Relaxed structures from a DFT study of the Ga vacancy at the threading edge (a-type) dislocation in GaN (P63mc)

They can include metastable forms and reference structures, such as a clean host or a free molecule. Learned potentials proposed many of the starting structures, and made any amorphous part.

The defect in the perfect supercell (Ga335N336, charge +1), relaxed in r2SCAN:
671
Lattice="17.5099 -19.2996 0 20.6935 19.2996 0 0 0 10.3674" pbc="T T T"
Ga 15.869 -14.681 0.02
Ga 19.147 -14.685 0.022
Ga 22.305 -14.693 -0.001
Ga 1.587 -0.973 0.021
Ga 36.619 -0.969 0.018
Ga 3.223 1.869 0.022
Ga 34.98 1.87 0.018
N 11.139 -11.945 1.948
N 14.321 -11.942 1.95
N 23.88 -11.946 1.949
N 9.549 -9.189 1.947
N 12.732 -9.188 1.948
N 15.917 -9.189 1.948
N 19.102 -9.189 1.949
N 22.287 -9.188 1.948
N 25.47 -9.189 1.947
N 7.958 -6.433 1.947
N 11.141 -6.432 1.947
N 14.326 -6.432 1.947
N 17.51 -6.433 1.947
N 20.694 -6.433 1.947
N 23.878 -6.432 1.946
N 27.061 -6.433 1.946
N 30.245 -6.433 1.947
N 6.367 -3.677 1.949
N 9.55 -3.676 1.947
N 12.734 -3.676 1.947
N 15.918 -3.676 1.946
N 19.102 -3.676 1.946
N 22.285 -3.676 1.946
N 25.469 -3.676 1.946
N 28.653 -3.676 1.947
N 31.836 -3.677 1.948
N 7.959 -0.919 1.949
N 11.143 -0.919 1.947
N 14.326 -0.919 1.946
N 17.51 -0.919 1.946
N 20.693 -0.919 1.946
N 23.877 -0.919 1.946
N 27.06 -0.919 1.946
N 30.244 -0.919 1.948
N 33.428 -0.919 1.948
N 9.553 1.839 1.948
N 12.735 1.838 1.946
N 15.918 1.838 1.946
N 19.101 1.838 1.946
N 22.285 1.837 1.946
N 25.468 1.838 1.946
N 28.65 1.839 1.947
N 31.831 1.84 1.948
N 7.961 4.597 1.949
N 11.144 4.596 1.947
N 14.327 4.595 1.946
N 17.51 4.594 1.946
N 20.693 4.594 1.946
N 23.876 4.594 1.946
N 27.059 4.595 1.947
N 30.241 4.596 1.948
N 33.424 4.598 1.95
N 9.552 7.353 1.947
N 12.735 7.352 1.946
N 15.918 7.351 1.946
N 19.101 7.351 1.946
N 22.285 7.351 1.946
N 25.468 7.351 1.946
N 28.65 7.353 1.947
N 11.143 10.11 1.946
N 14.326 10.108 1.946
N 17.51 10.107 1.946
N 20.693 10.107 1.947
N 23.876 10.107 1.947
N 27.06 10.108 1.947
N 15.918 12.864 1.947
N 19.101 12.863 1.948
N 22.285 12.863 1.948
N 25.469 12.864 1.948
N 17.509 15.618 1.948
N 20.694 15.619 1.95
N 23.878 15.617 1.95
N 15.908 -14.696 1.958
N 19.112 -14.697 1.96
N 22.289 -14.702 1.951
N 17.51 -11.945 1.95
N 20.698 -11.943 1.95
N 1.593 -0.931 1.959
N 4.776 -0.92 1.95
N 36.611 -0.93 1.957
N 3.195 1.843 1.96
N 6.373 1.84 1.95
N 35.01 1.844 1.957
N 17.513 -17.459 2.2
Ga 14.313 -15.616 2.599
Ga 17.51 -15.567 2.595
Ga 20.706 -15.616 2.602
Ga 12.727 -12.86 2.59
Ga 22.292 -12.86 2.591
Ga 15.912 -12.845 2.592
Ga 19.107 -12.845 2.593
Ga 11.139 -10.105 2.587
Ga 14.323 -10.1 2.588
Ga 17.51 -10.1 2.588
Ga 20.697 -10.1 2.589
Ga 23.88 -10.105 2.587
Ga 27.063 -10.108 2.586
Ga 9.551 -7.351 2.586
Ga 25.47 -7.35 2.586
Ga 28.652 -7.352 2.585
Ga 12.733 -7.348 2.586
Ga 15.918 -7.347 2.586
Ga 19.102 -7.347 2.586
Ga 22.287 -7.348 2.586
Ga 4.781 -4.603 2.588
Ga 7.962 -4.597 2.587
Ga 11.144 -4.594 2.586
Ga 14.327 -4.593 2.586
Ga 17.51 -4.592 2.585
Ga 20.694 -4.593 2.585
Ga 23.877 -4.593 2.585
Ga 27.059 -4.595 2.585
Ga 30.241 -4.597 2.586
Ga 3.198 -1.854 2.592
Ga 35.006 -1.853 2.59
Ga 6.374 -1.842 2.589
Ga 9.555 -1.839 2.587
Ga 12.736 -1.837 2.585
Ga 15.919 -1.837 2.585
Ga 19.102 -1.837 2.585
Ga 22.285 -1.837 2.585
Ga 25.467 -1.838 2.585
Ga 28.649 -1.839 2.586
Ga 31.829 -1.842 2.587
Ga 1.64 0.891 2.595
Ga 4.796 0.914 2.593
Ga 7.968 0.918 2.589
Ga 11.147 0.919 2.586
Ga 14.328 0.919 2.585
Ga 17.51 0.919 2.584
Ga 20.693 0.919 2.584
Ga 23.875 0.919 2.585
Ga 27.056 0.918 2.585
Ga 30.235 0.918 2.587
Ga 33.408 0.915 2.59
Ga 36.566 0.893 2.59
Ga 6.376 3.679 2.591
Ga 9.556 3.677 2.587
Ga 12.737 3.676 2.585
Ga 15.919 3.675 2.585
Ga 19.101 3.675 2.584
Ga 22.284 3.675 2.584
Ga 25.466 3.675 2.585
Ga 28.647 3.676 2.586
Ga 31.827 3.679 2.589
Ga 7.964 6.436 2.587
Ga 11.145 6.434 2.586
Ga 14.327 6.432 2.585
Ga 17.51 6.431 2.585
Ga 20.692 6.431 2.585
Ga 23.875 6.431 2.585
Ga 27.058 6.433 2.586
Ga 30.239 6.436 2.587
Ga 12.735 9.189 2.585
Ga 15.917 9.188 2.585
Ga 19.101 9.186 2.585
Ga 22.285 9.187 2.585
Ga 25.468 9.188 2.586
Ga 28.651 9.19 2.586
Ga 14.324 11.944 2.586
Ga 17.508 11.942 2.586
Ga 20.693 11.941 2.587
Ga 23.878 11.942 2.587
Ga 27.062 11.944 2.586
Ga 15.913 14.697 2.587
Ga 19.1 14.695 2.589
Ga 22.287 14.695 2.59
Ga 20.694 17.447 2.599
N 14.321 -15.62 4.544
N 20.698 -15.62 4.547
N 12.732 -12.864 4.542
N 15.916 -12.86 4.542
N 19.103 -12.86 4.543
N 22.287 -12.864 4.543
N 11.142 -10.108 4.54
N 14.325 -10.106 4.541
N 17.51 -10.107 4.541
N 20.694 -10.107 4.541
N 23.878 -10.108 4.54
N 27.061 -10.109 4.539
N 9.551 -7.351 4.539
N 12.734 -7.35 4.539
N 15.918 -7.351 4.539
N 19.102 -7.351 4.539
N 22.286 -7.351 4.539
N 25.469 -7.351 4.538
N 28.652 -7.352 4.538
N 4.777 -4.598 4.541
N 7.959 -4.595 4.54
N 11.143 -4.594 4.539
N 14.326 -4.594 4.538
N 17.51 -4.595 4.538
N 20.693 -4.595 4.538
N 23.877 -4.595 4.538
N 27.061 -4.595 4.538
N 30.244 -4.595 4.539
N 3.188 -1.843 4.542
N 6.368 -1.839 4.542
N 9.551 -1.838 4.54
N 12.735 -1.838 4.538
N 15.918 -1.838 4.538
N 19.101 -1.838 4.538
N 22.285 -1.838 4.538
N 25.469 -1.838 4.538
N 28.652 -1.838 4.539
N 31.835 -1.838 4.54
N 35.016 -1.842 4.541
N 4.781 0.918 4.543
N 7.961 0.919 4.541
N 11.144 0.919 4.539
N 14.327 0.919 4.538
N 17.51 0.919 4.537
N 20.693 0.919 4.537
N 23.876 0.919 4.538
N 27.059 0.919 4.538
N 30.242 0.919 4.54
N 33.423 0.918 4.541
N 36.604 0.915 4.55
N 6.369 3.677 4.543
N 9.552 3.676 4.54
N 12.735 3.676 4.538
N 15.918 3.676 4.538
N 19.101 3.675 4.537
N 22.285 3.675 4.537
N 25.468 3.676 4.538
N 28.651 3.676 4.539
N 31.834 3.677 4.542
N 7.96 6.434 4.54
N 11.143 6.433 4.539
N 14.326 6.433 4.538
N 17.509 6.432 4.538
N 20.693 6.432 4.538
N 23.876 6.432 4.538
N 27.06 6.433 4.539
N 30.243 6.434 4.54
N 12.734 9.19 4.538
N 15.917 9.189 4.538
N 19.101 9.189 4.538
N 22.285 9.189 4.538
N 25.469 9.189 4.539
N 28.652 9.19 4.539
N 14.325 11.946 4.539
N 17.509 11.946 4.539
N 20.693 11.945 4.54
N 23.878 11.945 4.54
N 27.061 11.947 4.539
N 15.917 14.703 4.54
N 19.101 14.702 4.542
N 22.286 14.702 4.542
N 20.694 17.455 4.544
N 17.51 -15.612 4.554
N 1.601 0.914 4.554
Ga 17.511 -17.461 5.162
Ga 15.905 -14.691 5.178
Ga 19.114 -14.692 5.179
Ga 22.296 -14.698 5.184
Ga 11.137 -11.943 5.179
Ga 14.32 -11.939 5.181
Ga 17.509 -11.939 5.182
Ga 20.699 -11.939 5.181
Ga 23.883 -11.943 5.179
Ga 9.548 -9.189 5.178
Ga 12.731 -9.185 5.179
Ga 15.917 -9.185 5.179
Ga 19.103 -9.185 5.179
Ga 22.288 -9.185 5.179
Ga 25.471 -9.188 5.178
Ga 7.959 -6.434 5.178
Ga 11.142 -6.431 5.178
Ga 14.326 -6.43 5.178
Ga 17.51 -6.43 5.178
Ga 20.694 -6.43 5.178
Ga 23.878 -6.431 5.177
Ga 27.061 -6.433 5.177
Ga 30.243 -6.435 5.177
Ga 6.37 -3.679 5.179
Ga 9.552 -3.676 5.178
Ga 12.735 -3.675 5.177
Ga 15.918 -3.674 5.177
Ga 19.102 -3.674 5.177
Ga 22.285 -3.675 5.177
Ga 25.468 -3.676 5.177
Ga 28.65 -3.677 5.177
Ga 31.833 -3.679 5.178
Ga 1.596 -0.937 5.178
Ga 4.781 -0.923 5.182
Ga 7.963 -0.92 5.179
Ga 11.145 -0.919 5.178
Ga 14.328 -0.918 5.177
Ga 17.51 -0.918 5.176
Ga 20.693 -0.919 5.176
Ga 23.876 -0.919 5.176
Ga 27.058 -0.919 5.177
Ga 30.24 -0.92 5.178
Ga 33.422 -0.922 5.181
Ga 36.608 -0.936 5.175
Ga 3.2 1.843 5.179
Ga 6.377 1.84 5.182
Ga 9.556 1.839 5.179
Ga 12.737 1.838 5.177
Ga 15.919 1.838 5.176
Ga 19.102 1.838 5.176
Ga 22.284 1.838 5.176
Ga 25.466 1.838 5.177
Ga 28.647 1.838 5.178
Ga 31.827 1.839 5.18
Ga 35.003 1.844 5.175
Ga 7.966 4.598 5.179
Ga 11.146 4.596 5.178
Ga 14.328 4.595 5.177
Ga 17.51 4.594 5.176
Ga 20.693 4.594 5.176
Ga 23.875 4.594 5.176
Ga 27.056 4.595 5.177
Ga 30.237 4.597 5.179
Ga 33.417 4.602 5.182
Ga 19.101 7.349 5.177
Ga 22.284 7.35 5.177
Ga 9.554 7.354 5.178
Ga 12.736 7.352 5.177
Ga 15.918 7.35 5.177
Ga 25.467 7.351 5.177
Ga 28.649 7.353 5.178
Ga 11.144 10.11 5.177
Ga 14.326 10.107 5.177
Ga 17.509 10.105 5.177
Ga 20.693 10.104 5.177
Ga 23.877 10.105 5.178
Ga 27.059 10.108 5.178
Ga 15.916 12.861 5.178
Ga 19.1 12.859 5.179
Ga 22.286 12.859 5.179
Ga 25.47 12.861 5.179
Ga 17.506 15.615 5.18
Ga 20.693 15.611 5.182
Ga 23.88 15.614 5.181
N 17.509 -17.462 7.141
N 15.91 -14.702 7.127
N 19.108 -14.703 7.129
N 22.288 -14.703 7.137
N 11.14 -11.946 7.132
N 14.324 -11.945 7.134
N 17.509 -11.949 7.136
N 20.695 -11.946 7.135
N 23.879 -11.946 7.133
N 9.549 -9.189 7.131
N 12.733 -9.189 7.132
N 15.918 -9.19 7.132
N 19.101 -9.19 7.132
N 22.286 -9.189 7.132
N 25.47 -9.189 7.131
N 7.958 -6.433 7.131
N 11.142 -6.432 7.131
N 14.326 -6.433 7.131
N 17.51 -6.433 7.131
N 20.694 -6.433 7.131
N 23.878 -6.433 7.13
N 27.061 -6.433 7.13
N 30.245 -6.433 7.13
N 6.367 -3.676 7.133
N 9.55 -3.676 7.131
N 12.734 -3.676 7.13
N 15.918 -3.676 7.13
N 19.102 -3.676 7.13
N 22.285 -3.676 7.13
N 25.469 -3.676 7.13
N 28.653 -3.676 7.13
N 31.837 -3.676 7.132
N 1.59 -0.927 7.127
N 4.773 -0.918 7.136
N 7.958 -0.919 7.133
N 11.142 -0.919 7.131
N 14.326 -0.919 7.13
N 17.51 -0.919 7.13
N 20.693 -0.919 7.129
N 23.877 -0.919 7.13
N 27.061 -0.919 7.13
N 30.245 -0.919 7.132
N 33.43 -0.918 7.135
N 36.614 -0.927 7.125
N 3.188 1.843 7.129
N 6.368 1.839 7.135
N 9.552 1.839 7.132
N 12.735 1.838 7.13
N 15.918 1.838 7.13
N 19.101 1.838 7.129
N 22.285 1.838 7.129
N 25.468 1.838 7.13
N 28.651 1.838 7.131
N 31.834 1.839 7.133
N 35.014 1.844 7.125
N 7.961 4.596 7.133
N 11.144 4.596 7.131
N 14.327 4.595 7.13
N 17.51 4.594 7.129
N 20.693 4.594 7.129
N 23.876 4.594 7.13
N 27.059 4.595 7.13
N 30.241 4.596 7.132
N 33.424 4.598 7.135
N 9.552 7.353 7.131
N 12.735 7.352 7.13
N 15.918 7.351 7.13
N 19.101 7.351 7.13
N 22.285 7.351 7.13
N 25.468 7.352 7.13
N 28.651 7.353 7.131
N 11.143 10.11 7.13
N 14.326 10.109 7.13
N 17.509 10.108 7.13
N 20.693 10.107 7.13
N 23.877 10.108 7.131
N 27.06 10.109 7.131
N 15.918 12.865 7.131
N 19.101 12.863 7.132
N 22.285 12.863 7.132
N 25.468 12.865 7.132
N 17.51 15.621 7.133
N 20.693 15.619 7.135
N 23.877 15.621 7.134
Ga 17.508 -15.619 7.733
Ga 1.594 0.916 7.733
Ga 36.606 0.916 7.729
Ga 14.318 -15.618 7.768
Ga 20.7 -15.619 7.771
Ga 12.728 -12.86 7.771
Ga 15.914 -12.859 7.77
Ga 19.104 -12.859 7.771
Ga 22.291 -12.86 7.772
Ga 11.14 -10.106 7.77
Ga 14.324 -10.103 7.77
Ga 17.51 -10.103 7.771
Ga 20.695 -10.103 7.77
Ga 23.88 -10.105 7.77
Ga 27.062 -10.108 7.769
Ga 9.551 -7.351 7.769
Ga 25.47 -7.35 7.769
Ga 28.652 -7.352 7.769
Ga 12.734 -7.349 7.769
Ga 15.918 -7.348 7.77
Ga 19.102 -7.348 7.77
Ga 22.286 -7.349 7.769
Ga 4.779 -4.6 7.77
Ga 7.961 -4.596 7.77
Ga 11.144 -4.594 7.769
Ga 14.327 -4.593 7.769
Ga 17.51 -4.593 7.769
Ga 20.693 -4.593 7.769
Ga 23.877 -4.594 7.769
Ga 27.059 -4.595 7.769
Ga 30.242 -4.597 7.769
Ga 3.187 -1.845 7.77
Ga 6.371 -1.84 7.771
Ga 9.554 -1.838 7.77
Ga 12.736 -1.837 7.769
Ga 15.919 -1.837 7.769
Ga 19.102 -1.837 7.768
Ga 22.285 -1.837 7.768
Ga 25.467 -1.838 7.768
Ga 28.649 -1.839 7.769
Ga 31.832 -1.84 7.77
Ga 35.016 -1.844 7.768
Ga 4.782 0.918 7.771
Ga 7.965 0.918 7.77
Ga 11.146 0.919 7.769
Ga 14.328 0.919 7.769
Ga 17.51 0.919 7.768
Ga 20.693 0.919 7.768
Ga 23.875 0.919 7.768
Ga 27.057 0.918 7.769
Ga 30.238 0.918 7.769
Ga 33.421 0.919 7.768
Ga 6.375 3.678 7.772
Ga 9.556 3.677 7.77
Ga 12.737 3.676 7.769
Ga 15.919 3.675 7.768
Ga 19.101 3.675 7.768
Ga 22.284 3.675 7.768
Ga 25.466 3.675 7.769
Ga 28.647 3.676 7.769
Ga 31.828 3.678 7.77
Ga 7.963 6.436 7.77
Ga 11.145 6.434 7.769
Ga 14.327 6.432 7.769
Ga 17.51 6.431 7.768
Ga 20.692 6.431 7.768
Ga 23.875 6.431 7.769
Ga 27.058 6.433 7.769
Ga 30.24 6.435 7.77
Ga 12.735 9.19 7.769
Ga 15.917 9.188 7.769
Ga 19.101 9.187 7.769
Ga 22.285 9.187 7.769
Ga 25.468 9.188 7.769
Ga 28.651 9.191 7.769
Ga 14.324 11.945 7.769
Ga 17.508 11.942 7.769
Ga 20.693 11.941 7.77
Ga 23.878 11.942 7.77
Ga 27.062 11.945 7.769
Ga 15.914 14.7 7.769
Ga 19.099 14.696 7.77
Ga 22.287 14.696 7.771
Ga 20.693 17.452 7.768
N 14.315 -15.616 9.726
N 20.703 -15.617 9.729
N 17.507 -15.392 9.658
N 12.73 -12.861 9.725
N 15.911 -12.854 9.726
N 19.106 -12.857 9.727
N 22.289 -12.862 9.726
N 11.141 -10.107 9.723
N 14.325 -10.104 9.723
N 17.509 -10.108 9.725
N 20.694 -10.105 9.724
N 23.878 -10.107 9.723
N 27.061 -10.108 9.722
N 9.551 -7.351 9.723
N 15.918 -7.351 9.723
N 19.101 -7.351 9.723
N 22.285 -7.35 9.722
N 25.469 -7.351 9.722
N 28.652 -7.352 9.722
N 12.734 -7.35 9.723
N 4.779 -4.599 9.723
N 7.959 -4.595 9.723
N 11.143 -4.594 9.723
N 14.326 -4.594 9.722
N 17.51 -4.594 9.722
N 20.693 -4.595 9.722
N 23.877 -4.594 9.722
N 27.061 -4.595 9.722
N 30.244 -4.595 9.722
N 3.19 -1.85 9.726
N 6.368 -1.838 9.725
N 9.551 -1.838 9.723
N 12.735 -1.838 9.722
N 15.918 -1.838 9.722
N 19.101 -1.838 9.721
N 22.285 -1.838 9.721
N 25.469 -1.838 9.722
N 28.652 -1.838 9.722
N 31.836 -1.838 9.724
N 35.015 -1.847 9.725
N 1.79 0.801 9.658
N 36.413 0.804 9.652
N 4.785 0.919 9.727
N 7.962 0.918 9.724
N 11.144 0.919 9.723
N 14.327 0.919 9.722
N 17.51 0.919 9.721
N 20.693 0.919 9.721
N 23.876 0.919 9.721
N 27.059 0.918 9.722
N 30.241 0.918 9.723
N 33.418 0.92 9.725
N 6.372 3.677 9.726
N 9.553 3.676 9.723
N 12.735 3.676 9.722
N 15.918 3.676 9.721
N 19.101 3.675 9.721
N 22.285 3.675 9.721
N 25.467 3.675 9.722
N 28.65 3.676 9.723
N 31.83 3.678 9.724
N 7.961 6.435 9.724
N 11.143 6.433 9.722
N 14.326 6.433 9.722
N 17.509 6.432 9.721
N 20.693 6.432 9.721
N 23.876 6.432 9.722
N 27.059 6.433 9.722
N 30.242 6.434 9.723
N 12.734 9.19 9.722
N 15.917 9.189 9.722
N 19.101 9.189 9.722
N 22.285 9.188 9.722
N 25.469 9.189 9.722
N 28.652 9.191 9.723
N 14.325 11.946 9.722
N 17.508 11.945 9.723
N 20.693 11.944 9.723
N 23.878 11.945 9.723
N 27.062 11.946 9.723
N 15.915 14.702 9.723
N 19.1 14.699 9.724
N 22.287 14.698 9.725
N 20.694 17.448 9.726
Ga 11.134 -11.941 10.363
Ga 14.312 -11.932 10.365
Ga 17.509 -11.938 10.365
Ga 20.706 -11.934 10.366
Ga 23.885 -11.941 10.363
Ga 9.548 -9.188 10.362
Ga 12.73 -9.184 10.362
Ga 15.917 -9.184 10.363
Ga 19.102 -9.184 10.363
Ga 22.289 -9.184 10.362
Ga 25.472 -9.187 10.361
Ga 7.959 -6.434 10.362
Ga 11.142 -6.431 10.361
Ga 14.326 -6.43 10.361
Ga 17.51 -6.43 10.361
Ga 20.694 -6.43 10.361
Ga 23.878 -6.43 10.361
Ga 27.061 -6.432 10.361
Ga 30.243 -6.435 10.361
Ga 6.371 -3.679 10.363
Ga 9.553 -3.676 10.362
Ga 12.736 -3.675 10.361
Ga 15.919 -3.674 10.361
Ga 19.102 -3.674 10.36
Ga 22.285 -3.675 10.36
Ga 25.468 -3.675 10.36
Ga 28.65 -3.677 10.361
Ga 31.832 -3.679 10.362
Ga 4.782 -0.924 10.365
Ga 7.964 -0.92 10.363
Ga 11.145 -0.919 10.361
Ga 14.328 -0.918 10.36
Ga 17.51 -0.918 10.36
Ga 20.693 -0.919 10.36
Ga 23.876 -0.919 10.36
Ga 27.058 -0.92 10.361
Ga 30.239 -0.921 10.362
Ga 33.422 -0.923 10.364
Ga 6.385 1.843 10.366
Ga 9.558 1.839 10.362
Ga 12.738 1.838 10.361
Ga 15.919 1.838 10.36
Ga 19.101 1.838 10.36
Ga 22.284 1.837 10.36
Ga 25.465 1.838 10.36
Ga 28.645 1.839 10.362
Ga 31.818 1.843 10.364
Ga 7.968 4.599 10.363
Ga 11.147 4.596 10.361
Ga 14.328 4.595 10.36
Ga 17.51 4.594 10.36
Ga 20.692 4.593 10.36
Ga 23.875 4.594 10.36
Ga 27.056 4.595 10.361
Ga 30.234 4.599 10.363
Ga 33.407 4.608 10.365
Ga 19.101 7.349 10.36
Ga 22.284 7.349 10.36
Ga 9.555 7.355 10.362
Ga 12.736 7.352 10.361
Ga 15.918 7.35 10.36
Ga 25.466 7.351 10.361
Ga 28.648 7.354 10.361
Ga 11.144 10.11 10.361
Ga 14.326 10.107 10.361
Ga 17.509 10.104 10.361
Ga 20.693 10.103 10.361
Ga 23.877 10.104 10.361
Ga 27.059 10.107 10.361
Ga 15.915 12.86 10.362
Ga 19.1 12.855 10.362
Ga 22.286 12.855 10.363
Ga 25.471 12.859 10.362
Ga 17.505 15.605 10.365
Ga 20.694 15.599 10.365
Ga 23.882 15.604 10.365
